Relaxed structures from a DFT study of an O vacancy holding one H in amorphous In-Ga-Zn oxide (In:Ga:Zn = 3:1:1)

They can include metastable forms and reference structures, such as a clean host or a free molecule. Learned potentials proposed many of the starting structures, and made any amorphous part.

A periodic cell (Ga14HIn42O97Zn14, charge +1), relaxed in r2SCAN:
168
Lattice="13.011 0 0 0 13.011 0 0 0 13.011" pbc="T T T"
Zn 0.949 8.238 0.043
O 5.112 9.745 0.143
In 6.198 0.749 0.324
O 12.455 9.534 0.364
In 1.369 2.949 0.462
In 8.842 11.308 0.698
In 11.162 3.321 0.814
O 2.49 4.809 0.793
Ga 3.609 10.765 0.792
Zn 6.583 8.668 0.88
O 12.874 0.296 1.017
In 7.572 3.491 1.045
In 4.292 3.785 1.228
O 6.13 5.139 1.203
In 0.305 11.306 1.185
Zn 10.969 8.755 1.312
O 10.086 1.57 1.428
O 5.739 2.397 1.474
O 9.494 4.507 1.546
O 2.269 11.811 1.528
O 4.856 12.371 1.479
O 7.667 12.812 1.619
O 8.036 9.645 1.693
O 10.638 11.411 1.769
O 12.917 3.143 1.893
O 1.147 7.641 1.88
O 2.719 2.301 2.034
Zn 11.345 0.304 2.135
O 3.423 9.603 2.468
In 3.188 0.319 2.591
In 2.118 5.983 2.554
O 5.983 7.803 2.618
Zn 8.789 1.249 2.793
Ga 5.806 5.989 2.819
O 4.067 5.19 2.975
O 7.881 3.093 3.115
O 10.488 8.758 3.138
O 0.053 10.533 3.136
In 6.247 12.241 3.13
In 1.591 9.075 3.416
Ga 4.844 9.051 3.412
In 1.083 2.603 3.616
In 8.154 8.902 3.687
In 9.643 4.3 3.76
In 10.918 10.743 3.765
O 1.469 4.593 3.921
O 11.424 5.364 3.878
O 8.723 6.753 3.941
O 6.118 10.32 3.906
O 11.704 12.818 4.022
O 4.7 0.3 4.086
Zn 10.666 7.123 4.117
O 1.657 0.538 4.17
O 7.718 0.367 4.298
O 9.9 2.215 4.438
O 6.137 5.356 4.493
O 1.771 7.237 4.526
O 8.977 10.693 4.558
In 0.504 11.88 4.861
In 4.326 4.331 4.956
In 7.704 2.378 5.101
In 0.167 5.751 5.05
O 4.403 8.594 5.13
O 3.132 2.599 5.246
O 1.498 10.082 5.331
O 12.991 2.502 5.492
Ga 8.298 12.081 5.528
In 11.28 1.154 5.585
Ga 4.46 1.273 5.592
O 8.576 4.305 5.695
In 7.609 6.277 5.686
O 11.944 7.426 5.687
O 7.376 8.48 5.73
O 11.713 10.683 5.843
O 5.709 2.657 5.913
In 5.707 9.915 6.121
In 3.024 7.585 6.279
In 1.685 1.377 6.392
O 6.713 11.79 6.391
O 3.636 5.544 6.452
In 0.01 9.103 6.451
O 9.767 12.719 6.504
O 0.157 12.984 6.748
O 3.534 0.39 6.942
O 10.933 4.828 7.048
O 0.679 5.254 6.994
O 8.104 2.14 7.21
Ga 9.484 3.693 7.265
O 9.033 6.857 7.286
Ga 10.665 11.088 7.34
O 10.803 2.223 7.446
In 12.527 3.568 7.465
O 6.57 5.488 7.451
O 1.421 8.053 7.519
In 11.138 6.79 7.553
O 4.048 10.387 7.583
In 8.3 8.755 7.742
In 6.462 3.373 7.869
In 2.484 4.575 7.882
O 11.355 9.075 7.912
O 1.449 2.732 8.002
O 4.362 7.562 8.023
O 6.436 9.569 8.15
O 9.038 10.604 8.122
Zn 6.816 11.533 8.309
Ga 3.624 12.061 8.269
In 9.418 0.85 8.368
Ga 5.04 5.947 8.51
O 4.511 4.122 8.707
Zn 0.08 12.661 8.739
O 11.083 12.141 8.843
O 8.649 4.105 8.917
Ga 4.67 9.161 8.921
In 8.018 6.014 9.117
O 2 12.049 9.193
O 5.195 12.195 9.373
O 7.909 12.735 9.424
O 11.957 6.935 9.528
O 12.43 3.8 9.598
O 2.448 5.788 9.592
In 1.508 7.686 9.564
O 8.748 7.827 9.703
Ga 11.695 8.803 9.714
O 6.427 2.576 9.796
O 3.276 1.945 9.988
O 6.135 6.118 10.009
O 12.852 0.976 10.143
O 3.062 9.018 10.107
O 0.344 9.393 10.146
Zn 6.278 0.651 10.163
In 1.299 2.486 10.158
In 9.381 11.436 10.234
O 9.58 1.748 10.291
Zn 11.355 2.389 10.321
Ga 4.7 2.968 10.524
O 5.478 9.173 10.623
Zn 8.167 3.061 10.806
O 10.514 9.699 10.79
In 1.893 10.725 10.873
In 12.549 5.407 10.984
Zn 3.334 0.524 11.431
In 5.732 11.031 11.438
O 1.149 4.029 11.625
O 0.983 6.884 11.633
In 8.699 8.581 11.598
O 5.109 1.354 11.673
In 2.706 5.528 11.737
Ga 4.021 8.683 11.813
O 7.969 10.511 11.764
O 4.503 4.21 11.906
O 0.281 11.727 11.898
O 3.655 11.677 11.868
H 6.671 12.492 11.899
O 7.91 4.658 12.02
Zn 11.655 10.707 11.984
Ga 12.954 0.559 12.132
In 6.032 5.862 12.075
O 10.126 12.17 12.103
O 1.666 1.364 12.155
O 11.638 1.969 12.243
O 4.178 6.936 12.29
Zn 9.73 1.083 12.386
O 11.107 4.877 12.351
O 7.943 1.945 12.601
O 7.422 7.327 12.729
O 2.464 9.491 12.682
O 10.165 7.77 12.895
In 9.356 5.901 12.98

A periodic cell (Ga14HIn42O97Zn14, charge +1), relaxed in HSE06:
168
Lattice="13.011 0 0 0 13.011 0 0 0 13.011" pbc="T T T"
Zn 0.957 8.231 0.042
O 5.104 9.751 0.145
In 6.2 0.762 0.328
O 12.463 9.543 0.365
In 1.391 2.966 0.461
In 8.819 11.29 0.705
In 11.17 3.293 0.798
O 2.514 4.814 0.792
Ga 3.605 10.768 0.787
Zn 6.579 8.657 0.893
O 12.853 0.249 0.997
In 7.574 3.505 1.051
In 4.301 3.798 1.238
O 6.123 5.145 1.213
In 0.342 11.291 1.171
Zn 10.98 8.748 1.312
O 10.097 1.562 1.444
O 5.747 2.419 1.454
O 9.514 4.486 1.548
O 2.284 11.84 1.5
O 4.858 12.399 1.481
O 7.649 12.801 1.616
O 8.019 9.644 1.719
O 10.595 11.396 1.786
O 12.921 3.107 1.867
O 1.183 7.641 1.883
O 2.721 2.307 2.033
Zn 11.339 0.264 2.126
O 3.406 9.643 2.492
In 3.185 0.331 2.588
In 2.124 5.978 2.558
O 5.905 7.804 2.602
Zn 8.767 1.23 2.776
Ga 5.783 5.999 2.822
O 4.059 5.172 2.997
O 7.9 3.076 3.114
O 10.537 8.762 3.144
O 0.075 10.549 3.122
In 6.228 12.249 3.131
In 1.586 9.073 3.422
Ga 4.825 9.071 3.423
In 1.074 2.606 3.607
In 8.156 8.937 3.71
In 9.689 4.219 3.757
In 10.935 10.734 3.767
O 1.398 4.602 3.873
O 11.393 5.357 3.914
O 6.107 10.334 3.908
O 8.693 6.851 3.952
O 11.709 12.806 4.035
O 4.691 0.317 4.08
Zn 10.642 7.122 4.129
O 1.654 0.55 4.16
O 7.704 0.363 4.301
O 9.902 2.185 4.453
O 6.14 5.374 4.49
O 1.769 7.238 4.526
O 8.998 10.695 4.569
In 0.507 11.887 4.859
In 4.36 4.334 4.977
In 7.714 2.374 5.102
In 0.161 5.76 5.05
O 4.386 8.619 5.142
O 3.141 2.621 5.25
O 1.464 10.081 5.326
O 12.99 2.498 5.486
Ga 8.301 12.081 5.523
In 11.294 1.144 5.591
Ga 4.452 1.288 5.586
O 8.6 4.31 5.67
In 7.62 6.288 5.673
O 11.946 7.415 5.702
O 7.357 8.496 5.752
O 5.72 2.658 5.912
O 11.712 10.677 5.856
In 5.708 9.914 6.129
In 3.025 7.58 6.276
In 1.683 1.399 6.385
O 3.62 5.546 6.435
O 6.727 11.77 6.39
In 0.006 9.094 6.456
O 9.76 12.722 6.511
O 0.172 12.996 6.735
O 3.524 0.399 6.929
O 0.684 5.227 6.968
O 10.931 4.834 7.108
O 8.106 2.154 7.204
Ga 9.484 3.697 7.26
O 9.028 6.877 7.283
Ga 10.663 11.098 7.34
O 10.805 2.225 7.435
O 6.576 5.492 7.435
In 12.527 3.573 7.474
O 1.428 8.047 7.511
In 11.126 6.801 7.563
O 4.057 10.396 7.584
In 8.282 8.761 7.746
In 6.473 3.386 7.874
In 2.485 4.583 7.875
O 11.38 9.053 7.92
O 1.454 2.744 8
O 4.356 7.554 8.034
O 9.06 10.581 8.132
O 6.43 9.572 8.158
Zn 6.802 11.538 8.309
Ga 3.621 12.067 8.258
In 9.416 0.855 8.365
Ga 5.057 5.948 8.509
O 4.517 4.135 8.687
Zn 0.087 12.666 8.733
O 11.078 12.147 8.84
O 8.622 4.115 8.898
Ga 4.664 9.165 8.918
In 8.021 6.022 9.094
O 2.002 12.031 9.182
O 5.19 12.213 9.356
O 7.927 12.723 9.419
O 11.93 6.92 9.542
O 12.446 3.792 9.607
O 2.417 5.775 9.588
In 1.526 7.684 9.555
O 8.722 7.826 9.703
Ga 11.707 8.791 9.722
O 6.421 2.577 9.789
O 3.271 1.969 10.012
O 6.155 6.095 10.005
Zn 6.281 0.648 10.149
O 12.878 0.983 10.142
O 3.059 9.016 10.104
O 0.359 9.367 10.143
In 1.302 2.5 10.16
In 9.38 11.415 10.233
O 9.577 1.764 10.271
Zn 11.367 2.37 10.321
Ga 4.709 2.966 10.536
O 5.458 9.202 10.622
Zn 8.162 3.062 10.814
O 10.524 9.691 10.79
In 1.892 10.718 10.859
In 12.56 5.403 10.981
Zn 3.334 0.533 11.447
In 5.716 11.036 11.455
O 1.162 4.032 11.631
O 0.988 6.872 11.629
In 8.7 8.564 11.597
O 5.122 1.344 11.671
In 2.712 5.528 11.728
Ga 4.019 8.689 11.81
O 7.977 10.487 11.777
O 4.514 4.219 11.9
O 0.286 11.721 11.874
O 3.648 11.674 11.855
H 6.678 12.471 11.903
Zn 11.646 10.72 11.993
Ga 12.967 0.552 12.13
O 7.92 4.66 12.053
In 6.039 5.868 12.071
O 10.099 12.152 12.103
O 1.662 1.375 12.17
O 11.625 1.94 12.239
O 4.182 6.935 12.252
Zn 9.727 1.068 12.389
O 11.13 4.868 12.358
O 7.949 1.949 12.618
O 7.41 7.332 12.719
O 2.467 9.495 12.678
O 10.141 7.755 12.911
In 9.383 5.879 12.987

A periodic cell (Ga14In42O98Zn14), relaxed in r2SCAN:
168
Lattice="13.011 0 0 0 13.011 0 0 0 13.011" pbc="T T T"
Zn 0.957 8.223 0.065
O 5.104 9.768 0.18
O 12.458 9.504 0.396
In 6.138 0.843 0.455
In 1.364 2.921 0.479
In 8.767 11.325 0.704
In 11.148 3.279 0.847
O 2.564 4.709 0.767
Ga 3.622 10.788 0.841
Zn 6.561 8.684 0.927
O 12.82 0.239 1.032
In 4.345 3.547 1.046
O 6.199 5.077 1.135
In 0.331 11.271 1.198
In 7.591 3.466 1.309
Zn 10.954 8.743 1.336
O 10.054 1.544 1.477
O 9.484 4.509 1.551
O 2.267 11.826 1.559
O 4.852 12.341 1.563
O 8.016 9.648 1.746
O 7.672 12.837 1.702
O 10.588 11.349 1.776
O 5.825 2.361 1.859
O 12.909 3.104 1.912
O 1.223 7.571 1.878
Zn 11.299 0.232 2.143
O 2.684 2.233 2.069
In 2.192 5.895 2.52
O 3.423 9.604 2.5
O 5.942 7.735 2.612
In 3.207 0.289 2.672
Ga 5.795 5.908 2.772
Zn 8.837 1.173 2.908
O 4.103 5.088 2.946
O 0.061 10.473 3.139
O 10.502 8.711 3.165
In 6.264 12.199 3.191
O 8.005 3.077 3.284
In 1.602 9.015 3.423
Ga 4.84 9.001 3.423
In 1.1 2.566 3.633
In 8.145 8.856 3.733
In 10.914 10.694 3.777
In 9.737 4.211 3.871
O 1.474 4.561 3.905
O 11.453 5.328 3.902
O 6.128 10.253 3.928
O 8.74 6.744 4.021
O 11.712 12.751 4.029
O 4.707 0.216 4.177
O 1.658 0.49 4.224
Zn 10.669 7.086 4.163
O 7.737 0.321 4.38
O 9.97 2.129 4.521
O 6.181 5.302 4.458
O 1.772 7.194 4.544
O 8.983 10.635 4.595
In 4.377 4.277 4.943
In 0.51 11.818 4.868
In 0.204 5.718 5.065
O 4.384 8.552 5.138
In 7.72 2.311 5.213
O 3.153 2.56 5.261
O 1.505 10.03 5.34
O 0.008 2.472 5.525
In 11.345 1.062 5.643
Ga 4.478 1.242 5.647
Ga 8.316 12.011 5.588
In 7.611 6.205 5.74
O 11.946 7.365 5.727
O 8.617 4.243 5.756
O 7.353 8.412 5.782
O 11.722 10.622 5.858
O 5.722 2.616 5.984
In 5.696 9.843 6.149
In 3.018 7.525 6.288
In 1.695 1.338 6.413
O 3.667 5.491 6.445
O 6.708 11.713 6.396
In 0.017 9.051 6.463
O 9.805 12.644 6.528
O 0.135 12.956 6.755
O 3.529 0.368 6.986
O 0.728 5.186 6.994
O 10.956 4.787 7.116
O 8.09 2.052 7.288
Ga 9.502 3.655 7.321
O 9.018 6.765 7.376
Ga 10.671 10.988 7.374
O 10.825 2.187 7.485
In 12.559 3.532 7.503
O 6.574 5.411 7.47
O 1.419 8.005 7.531
In 11.112 6.761 7.6
O 4.05 10.367 7.62
In 8.262 8.649 7.813
In 2.528 4.537 7.907
O 11.387 9.038 7.949
In 6.47 3.319 7.988
O 4.323 7.539 8.024
O 1.492 2.683 8.054
O 9.048 10.49 8.127
O 6.416 9.503 8.188
Zn 6.789 11.456 8.311
Ga 3.633 12.046 8.315
In 9.487 0.79 8.384
Ga 5.07 5.934 8.474
O 4.529 4.106 8.758
Zn 0.062 12.606 8.759
O 8.56 4.018 8.9
O 11.09 12.072 8.863
Ga 4.648 9.122 8.955
O 1.973 12.002 9.183
O 7.986 12.645 9.292
In 8.049 5.931 9.373
O 5.215 12.201 9.373
O 12.42 3.752 9.624
O 2.39 5.759 9.605
O 11.966 6.905 9.565
In 1.501 7.67 9.579
O 8.804 7.794 9.765
Ga 11.695 8.777 9.763
O 6.359 2.493 9.978
O 6.087 6.301 9.973
Zn 6.45 0.588 10.101
O 12.822 0.945 10.147
O 3.35 1.819 10.095
O 3.044 9.006 10.138
In 1.34 2.391 10.188
O 0.347 9.367 10.174
O 9.543 1.712 10.329
Zn 11.334 2.354 10.345
In 9.35 11.389 10.269
Ga 4.662 2.943 10.692
O 5.449 9.189 10.66
Zn 8.188 3.1 10.848
O 10.521 9.686 10.836
In 1.881 10.733 10.895
In 12.597 5.356 10.993
O 8.077 5.002 11.516
In 5.731 11.045 11.467
O 1.204 3.986 11.61
Zn 3.341 0.568 11.705
In 2.723 5.548 11.749
O 0.988 6.862 11.669
In 8.708 8.553 11.653
O 4.571 4.405 11.812
O 7.965 10.466 11.796
O 6.666 12.792 11.828
Ga 4.002 8.714 11.856
O 0.244 11.701 11.91
O 3.641 11.71 11.916
In 6.038 5.965 12.037
Zn 11.608 10.706 12.059
O 10.084 12.182 12.127
Ga 12.874 0.522 12.152
O 1.567 1.329 12.18
O 11.578 1.931 12.266
Zn 9.636 1.099 12.411
O 11.18 4.842 12.4
O 4.154 6.986 12.371
O 4.569 1.916 12.463
O 7.954 2.219 12.682
O 2.442 9.526 12.714
O 7.408 7.352 12.799
In 9.398 5.853 12.936
O 10.179 7.736 12.925

A periodic cell (Ga14HIn42O97Zn14, charge -1), relaxed in r2SCAN:
168
Lattice="13.011 0 0 0 13.011 0 0 0 13.011" pbc="T T T"
Zn 0.896 8.232 0.078
O 5.109 9.755 0.118
In 6.312 0.836 0.264
In 1.3 2.855 0.429
O 12.445 9.54 0.384
O 2.553 4.648 0.721
Ga 3.642 10.743 0.8
In 11.144 3.418 0.927
Zn 6.543 8.679 0.9
O 12.821 0.251 0.998
In 4.361 3.467 0.99
O 6.173 5.059 1.129
In 0.414 11.296 1.109
Zn 10.742 9.03 1.248
In 7.601 3.487 1.399
O 4.963 12.414 1.439
O 2.35 11.838 1.521
O 10.064 1.611 1.608
O 9.445 4.602 1.568
In 8.451 11.518 1.625
O 8.116 9.434 1.729
O 5.889 2.266 1.782
O 10.515 11.297 1.786
O 12.938 3.157 1.928
O 1.239 7.539 1.867
O 2.708 2.233 1.996
Zn 11.313 0.182 2.09
In 2.157 5.825 2.454
O 3.419 9.577 2.464
In 3.296 0.319 2.586
O 5.917 7.717 2.579
Ga 5.74 5.899 2.751
O 4.075 5.055 2.914
O 0.099 10.513 3.074
Zn 9.129 1.364 3.225
O 10.488 8.72 3.158
In 6.31 12.254 3.208
O 8.027 3.141 3.38
In 1.594 9 3.395
Ga 4.825 8.979 3.416
In 1.123 2.556 3.614
In 8.199 8.779 3.74
In 10.964 10.694 3.789
O 1.544 4.544 3.941
O 11.524 5.337 3.864
O 6.057 10.258 3.935
In 9.671 4.403 3.983
O 11.717 12.784 4.001
O 4.734 0.239 4.141
O 1.702 0.508 4.148
O 8.847 6.568 4.081
Zn 10.783 7.108 4.086
O 7.875 0.383 4.408
O 8.932 10.723 4.36
O 6.126 5.314 4.452
O 10.104 2.337 4.638
O 1.717 7.211 4.572
In 0.559 11.849 4.8
In 4.305 4.301 4.932
In 0.224 5.695 5.075
O 4.369 8.502 5.128
O 3.164 2.544 5.236
In 7.686 2.303 5.299
O 1.505 10.033 5.301
O 0.052 2.506 5.534
Ga 4.49 1.233 5.631
In 11.396 1.084 5.664
O 11.941 7.364 5.737
O 7.351 8.357 5.677
Ga 8.355 11.9 5.66
In 7.56 6.172 5.76
O 11.765 10.629 5.801
O 8.523 4.214 5.87
O 5.699 2.612 6.034
In 5.683 9.861 6.084
In 2.974 7.539 6.298
O 6.623 11.796 6.33
In 1.705 1.377 6.413
O 3.586 5.481 6.443
In 0.005 9.057 6.432
O 9.857 12.746 6.438
O 0.177 12.969 6.689
O 3.516 0.358 6.944
O 0.674 5.217 7.037
O 10.907 4.763 7.075
O 8.884 10.57 7.277
Ga 10.673 10.988 7.296
O 8.096 2.002 7.376
Ga 9.488 3.585 7.376
O 8.986 6.75 7.372
In 12.525 3.541 7.532
O 6.523 5.407 7.479
O 4.004 10.316 7.548
O 10.841 2.169 7.557
In 11.091 6.734 7.576
O 1.372 8.053 7.557
In 8.307 8.678 7.719
O 11.234 9.074 7.903
In 6.479 3.332 8.007
In 2.486 4.565 7.951
O 4.292 7.506 8.007
O 1.461 2.703 8.079
O 6.413 9.463 8.108
Zn 6.889 11.385 8.237
Ga 3.603 12.003 8.224
In 9.558 0.655 8.407
Ga 5.053 5.931 8.508
O 11.126 12.05 8.725
Zn 0.027 12.595 8.709
O 4.5 4.111 8.797
O 8.537 4.038 8.937
Ga 4.596 9.1 8.887
O 1.949 11.982 9.095
O 5.21 12.134 9.245
In 8.07 5.987 9.384
O 8.016 12.519 9.373
O 11.913 6.97 9.547
O 12.296 3.79 9.642
O 2.319 5.805 9.613
In 1.31 7.687 9.608
O 8.843 7.884 9.693
Ga 11.463 8.848 9.731
Zn 6.39 0.532 9.897
O 6.333 2.425 9.954
O 6.095 6.319 9.974
O 12.729 0.949 10.109
O 3.306 1.796 10.096
O 2.928 8.973 10.088
In 1.281 2.344 10.202
O 0.142 9.423 10.216
O 9.484 1.622 10.346
Zn 11.249 2.357 10.38
O 5.332 9.181 10.584
Ga 4.636 2.91 10.659
Zn 8.215 3.123 10.83
O 10.351 9.889 10.792
In 1.902 10.722 10.818
In 12.543 5.365 11.01
In 9.167 11.857 11.035
In 5.665 11.058 11.363
O 8.118 5.071 11.472
H 6.157 12.893 11.515
O 1.165 3.979 11.575
In 8.631 8.685 11.581
O 7.688 10.494 11.564
Zn 3.258 0.559 11.732
In 2.688 5.527 11.73
O 0.939 6.867 11.68
O 4.559 4.361 11.802
Ga 3.95 8.677 11.805
Zn 11.838 10.612 11.819
O 3.653 11.698 11.842
O 0.455 11.698 11.928
In 6.032 5.934 12.029
O 10.88 12.457 11.986
Ga 12.626 0.436 12.085
O 1.459 1.282 12.132
O 11.538 2.099 12.329
O 4.134 6.955 12.33
O 4.623 1.836 12.408
O 11.191 5.004 12.505
Zn 9.637 1.155 12.65
O 7.905 2.392 12.67
O 7.377 7.383 12.723
O 2.443 9.502 12.697
In 9.36 5.975 12.948
O 10.108 7.877 12.851
O 8.213 12.763 12.911

A periodic cell (Ga14HIn42O97Zn14, charge -1), relaxed in HSE06:
168
Lattice="13.011 0 0 0 13.011 0 0 0 13.011" pbc="T T T"
Zn 0.904 8.222 0.084
O 5.101 9.762 0.115
In 6.317 0.835 0.277
In 1.324 2.864 0.428
O 12.45 9.54 0.388
O 2.589 4.645 0.718
Ga 3.63 10.727 0.799
In 11.15 3.393 0.912
Zn 6.531 8.666 0.916
O 12.805 0.209 0.982
In 4.376 3.456 0.966
O 6.159 5.056 1.136
In 0.434 11.284 1.098
Zn 10.753 9.024 1.26
In 7.604 3.5 1.399
O 4.964 12.442 1.442
O 9.459 4.584 1.538
O 2.359 11.842 1.511
O 10.074 1.597 1.618
In 8.425 11.514 1.651
O 5.901 2.285 1.763
O 8.081 9.436 1.775
O 10.481 11.288 1.807
O 12.941 3.125 1.901
O 1.262 7.528 1.878
O 2.718 2.234 1.986
Zn 11.311 0.154 2.085
In 2.165 5.812 2.442
O 3.399 9.581 2.48
In 3.294 0.323 2.578
O 5.847 7.713 2.567
Ga 5.716 5.902 2.753
O 4.058 5.07 2.957
O 0.105 10.52 3.063
Zn 9.125 1.376 3.23
O 10.501 8.725 3.174
In 6.294 12.263 3.214
O 8.041 3.155 3.378
In 1.584 9 3.402
Ga 4.805 8.987 3.433
In 1.115 2.561 3.605
In 8.235 8.786 3.761
In 10.97 10.698 3.797
O 1.483 4.554 3.893
O 11.511 5.332 3.897
In 9.678 4.396 3.995
O 6.005 10.287 3.953
O 11.718 12.779 4.011
O 4.729 0.268 4.13
O 1.699 0.522 4.129
O 8.852 6.57 4.089
Zn 10.78 7.108 4.111
O 7.869 0.4 4.425
O 6.136 5.319 4.445
O 8.949 10.719 4.385
O 10.103 2.336 4.647
O 1.691 7.232 4.597
In 0.559 11.861 4.792
In 4.337 4.311 4.955
In 0.226 5.702 5.076
O 4.359 8.508 5.147
O 3.173 2.571 5.246
In 7.702 2.314 5.305
O 1.478 10.046 5.291
O 0.053 2.499 5.525
Ga 4.485 1.251 5.624
In 11.396 1.085 5.665
O 7.352 8.357 5.661
Ga 8.358 11.914 5.657
In 7.568 6.174 5.753
O 11.94 7.358 5.76
O 11.764 10.617 5.802
O 8.544 4.222 5.87
O 5.713 2.613 6.03
In 5.685 9.867 6.08
In 2.97 7.534 6.302
O 6.641 11.781 6.336
In 1.706 1.397 6.405
O 3.568 5.483 6.436
In 0.008 9.051 6.427
O 9.854 12.75 6.444
O 0.195 12.981 6.67
O 3.513 0.372 6.933
O 0.679 5.187 7.013
O 10.904 4.769 7.158
O 8.897 10.555 7.294
Ga 10.677 10.978 7.295
O 8.103 2.021 7.377
Ga 9.485 3.585 7.391
O 6.51 5.402 7.446
O 8.978 6.766 7.373
In 12.525 3.542 7.54
O 4.016 10.329 7.545
O 10.847 2.171 7.55
In 11.076 6.747 7.587
O 1.374 8.054 7.555
In 8.293 8.679 7.717
In 2.482 4.568 7.947
O 11.257 9.07 7.909
In 6.483 3.344 8.003
O 4.275 7.497 8.023
O 1.463 2.709 8.076
O 6.408 9.453 8.093
Zn 6.893 11.38 8.24
Ga 3.612 12.015 8.215
In 9.571 0.65 8.406
Ga 5.066 5.931 8.496
O 11.142 12.057 8.7
Zn 0.04 12.602 8.694
O 4.497 4.123 8.78
O 8.508 4.054 8.931
Ga 4.59 9.106 8.875
O 1.963 11.973 9.088
O 5.219 12.144 9.233
In 8.078 5.99 9.394
O 8.038 12.512 9.38
O 2.277 5.788 9.61
O 11.9 6.963 9.552
In 1.324 7.69 9.603
O 12.336 3.774 9.655
O 8.815 7.883 9.692
Ga 11.482 8.844 9.732
Zn 6.407 0.53 9.887
O 6.323 2.425 9.935
O 6.108 6.29 9.965
O 12.749 0.947 10.113
O 3.289 1.824 10.113
O 2.922 8.978 10.086
In 1.274 2.358 10.208
O 0.157 9.406 10.218
O 9.486 1.646 10.313
Zn 11.262 2.342 10.382
O 5.313 9.206 10.572
Ga 4.641 2.91 10.657
Zn 8.212 3.12 10.832
O 10.357 9.862 10.797
In 1.906 10.725 10.808
In 12.566 5.361 11.002
In 9.149 11.833 11.051
In 5.659 11.058 11.374
O 8.134 5.081 11.48
H 6.162 12.875 11.522
O 1.18 3.982 11.589
In 8.624 8.669 11.578
O 7.682 10.473 11.556
Zn 3.255 0.567 11.734
In 2.695 5.524 11.718
O 0.947 6.858 11.677
O 4.569 4.363 11.793
Ga 3.946 8.684 11.792
Zn 11.836 10.613 11.819
O 3.648 11.698 11.828
O 0.458 11.689 11.917
In 6.032 5.942 12.021
O 10.864 12.446 11.962
Ga 12.628 0.427 12.082
O 1.451 1.292 12.141
O 11.519 2.075 12.328
O 4.132 6.955 12.284
O 4.644 1.834 12.4
O 11.224 4.994 12.5
Zn 9.629 1.135 12.665
O 7.91 2.389 12.682
O 7.346 7.397 12.704
O 2.447 9.5 12.694
In 9.398 5.951 12.931
O 10.067 7.868 12.881
O 8.196 12.744 12.919
